Relaxed structures: P6/mmm ScB2(0001) on Fd-3m ZrMo2(111)

3 cells of ScB2(0001) on 1 of ZrMo2(111), with [01-10] along [10-1]; the film is strained by −1.5% and −1.5% in the plane and +0.6% along its normal. The learned potential PET-MAD placed the film on the substrate, for up to three pairs of terminations. DFT then relaxed up to 6 Å on each side of the interface, with the rest of the substrate held and the rest of the film rigid, and the same atoms of each slab alone.

The interface (24 B, 12 Mo, 12 Sc and 6 Zr atoms), relaxed in r2SCAN+rVV10:
54
Lattice="5.3648 0 0 -2.6824 4.6461 0 0 0 38.4" pbc="T T F"
Mo 1.292 0.746 6.781
Mo 4.067 0.745 6.777
Mo 2.677 3.151 6.789
Zr -0.001 3.099 8.233
Mo 2.682 1.55 8.818
Zr 5.362 0.002 9.374
Mo -1.34 2.323 10.968
Mo 1.339 2.323 10.968
Mo -0.002 4.641 10.965
Zr 0 0 12.611
Mo 0.002 3.095 13.114
Zr 2.682 1.548 13.726
Mo 0 1.526 15.307
Mo -1.363 3.884 15.304
Mo 1.361 3.883 15.306
Zr 2.68 1.551 17.304
Mo 5.361 0.004 17.739
Zr -0.001 3.099 17.683
B 1.776 0.018 19.313
B 3.582 0.018 19.312
B 0.899 1.538 19.312
B 4.46 1.536 19.312
B 1.801 3.1 19.312
B 3.556 3.101 19.313
Sc 5.362 0.003 21.077
Sc 2.679 1.552 21.098
Sc -0.006 3.102 21.087
B 1.784 0.003 22.856
B 3.573 0.003 22.855
B 0.889 1.553 22.856
B 4.467 1.553 22.855
B 1.783 3.102 22.856
B 3.572 3.102 22.856
Sc 5.36 0.004 24.618
Sc 2.678 1.553 24.618
Sc -0.004 3.101 24.618
B 1.784 0.004 26.393
B 3.572 0.004 26.393
B 0.89 1.553 26.393
B 4.466 1.553 26.393
B 1.784 3.101 26.393
B 3.572 3.101 26.393
Sc 5.359 0.006 28.153
Sc 2.677 1.555 28.153
Sc -0.005 3.104 28.153
B 1.781 0.003 29.945
B 3.569 0.002 29.944
B 0.887 1.551 29.944
B 4.464 1.552 29.945
B 1.781 3.1 29.945
B 3.569 3.1 29.944
Sc 5.356 0.007 31.667
Sc 2.673 1.556 31.667
Sc -0.009 3.105 31.667

The strained slab of P6/mmm ScB2(0001) alone (24 B and 12 Sc atoms), relaxed in r2SCAN+rVV10:
36
Lattice="5.3648 0 0 -2.6824 4.6461 0 0 0 25.6" pbc="T T F"
B 1.785 0.03 6.695
B 0.872 1.545 6.695
B -0.898 1.578 6.695
B 1.785 3.127 6.695
B 3.555 3.094 6.695
B 0.872 4.643 6.695
Sc 5.352 0.013 8.306
Sc 2.669 1.562 8.306
Sc -0.013 3.111 8.306
B 1.778 0.018 10.133
B 3.561 0.009 10.133
B 0.879 1.558 10.133
B 4.46 1.566 10.133
B 1.778 3.115 10.133
B 3.561 3.107 10.133
Sc 5.352 0.014 11.891
Sc 2.67 1.562 11.891
Sc -0.013 3.111 11.891
B 1.775 0.014 13.665
B 3.564 0.014 13.665
B 0.881 1.562 13.665
B 4.458 1.562 13.665
B 1.776 3.111 13.665
B 3.564 3.111 13.665
Sc 5.351 0.016 15.426
Sc 2.669 1.565 15.426
Sc -0.014 3.114 15.426
B 1.773 0.013 17.218
B 3.561 0.012 17.217
B 0.878 1.561 17.217
B 4.455 1.561 17.218
B 1.773 3.11 17.218
B 3.561 3.109 17.217
Sc 5.348 0.017 18.939
Sc 2.665 1.566 18.939
Sc -0.017 3.114 18.939

The interface (24 B, 12 Mo, 12 Sc and 6 Zr atoms), relaxed in r2SCAN+rVV10:
54
Lattice="5.3648 0 0 -2.6824 4.6461 0 0 0 38.4" pbc="T T F"
Zr 2.689 1.557 6.579
Mo -2.678 4.645 7.053
Zr 0.008 3.098 7.518
Mo 1.349 0.776 9.118
Mo 4.027 0.776 9.121
Mo 2.687 3.094 9.12
Zr 0.002 3.099 10.751
Mo 2.683 1.549 11.278
Zr 0 0 11.831
Mo -0.014 4.578 13.434
Mo 1.316 2.281 13.476
Mo 4.024 2.281 13.452
Zr 2.66 4.548 15.204
Mo -0.04 2.955 15.809
Zr 2.673 1.392 15.858
Mo 3.945 0.446 18.047
Mo 1.192 2.042 18.04
Mo -1.411 3.581 17.977
B 0.344 0.46 19.539
B 2.135 0.466 19.534
B -0.562 2.018 19.538
B 3.025 2.007 19.528
B 2.135 3.56 19.524
B 0.33 3.561 19.551
Sc 3.912 0.461 21.314
Sc 1.235 2.006 21.314
Sc -1.45 3.557 21.311
B 0.335 0.455 23.079
B 2.124 0.455 23.08
B -0.558 2.004 23.081
B 3.018 2.004 23.08
B 0.335 3.552 23.081
B 2.125 3.553 23.078
Sc 3.912 0.455 24.845
Sc 1.23 2.004 24.845
Sc -1.453 3.552 24.845
B 0.336 0.455 26.619
B 2.124 0.455 26.619
B -0.558 2.004 26.619
B 3.018 2.004 26.619
B 0.336 3.552 26.619
B 2.124 3.552 26.619
Sc 3.911 0.458 28.38
Sc 1.229 2.006 28.38
Sc -1.454 3.555 28.38
B 0.333 0.454 30.172
B 2.121 0.454 30.171
B -0.562 2.002 30.171
B 3.015 2.003 30.172
B 0.333 3.551 30.172
B 2.121 3.551 30.171
Sc 3.908 0.458 31.893
Sc 1.225 2.007 31.893
Sc -1.457 3.556 31.893
